Relaxed structures from a DFT study of gaseous Si(OH)(OEt); name: ethoxo(hydroxo)silicon

They can include metastable forms and fragments. An ion may have rearranged or come apart. Learned potentials proposed many of the starting structures.

The neutral form of Si(OH)(OEt) (2 C, 6 H, 2 O and 1 Si atoms, singlet), relaxed in ωB97X-D3(BJ):
11
pbc="F F F"
Si 1.202 -0.463 1.85
O 0.524 -1.816 1.148
H 0.537 -2.608 1.691
C -1.051 0.727 -0.597
C 0.445 0.481 -0.649
O 1.027 0.629 0.647
H -1.538 -0.028 0.024
H -1.261 1.715 -0.181
H -1.477 0.674 -1.603
H 0.656 -0.521 -1.034
H 0.937 1.212 -1.297

The cation of Si(OH)(OEt) (2 C, 6 H, 2 O and 1 Si atoms, charge +1, doublet), relaxed in ωB97X-D3(BJ):
11
pbc="F F F"
Si 0.269 -0.837 1.509
O 1.146 -0.994 2.82
H 1.006 -1.632 3.532
C -0.931 0.077 -1.289
C 0.279 0.817 -0.774
O 0.722 0.286 0.522
H -0.71 -0.983 -1.448
H -1.78 0.182 -0.607
H -1.228 0.498 -2.252
H 1.146 0.714 -1.425
H 0.082 1.872 -0.587
